Relaxed crystal structures

Li12Sn4H (Pm), no spin, relaxed in r2SCAN:
{"group": "Pm", "cell": {"a": 6.574, "b": 6.645, "c": 6.618, "beta": 90.23}, "sites": [["Li", "1a", 0, 0, 0], ["Li", "1a", 0.4982, 0, 0.5197], ["Li", "1b", 0.004, 0.5, 0.4981], ["Li", "1b", 0.5018, 0.5, 0.0133], ["Li", "2c", 0.2508, 0.2483, 0.2572], ["Li", "2c", 0.2537, 0.2651, 0.753], ["Li", "2c", 0.751, 0.2587, 0.7487], ["Li", "2c", 0.7573, 0.2466, 0.2592], ["Sn", "1a", 0.0092, 0, 0.519], ["Sn", "1a", 0.4867, 0, 0.9924], ["Sn", "1b", 0.0017, 0.5, 0.0077], ["Sn", "1b", 0.502, 0.5, 0.4959], ["H", "1a", 0.7356, 0, 0.1266]]}

SnTe3 (R-3m), relaxed in r2SCAN:
{"group": "R-3m", "cell": {"a": 4.419, "c": 22.371}, "sites": [["Sn", "3a", 0, 0, 0], ["Te", "3b", 0, 0, 0.5], ["Te", "6c", 0, 0, 0.2553]]}

Cd3Sn (Pmmn), relaxed in r2SCAN:
{"group": "Pmmn", "origin": 2, "cell": {"a": 6.793, "b": 5.787, "c": 4.936}, "sites": [["Sn", "2a", 0.25, 0.25, 0.6265], ["Cd", "2b", 0.25, 0.75, 0.3735], ["Cd", "4f", -0.0172, 0.25, 0.1257]]}
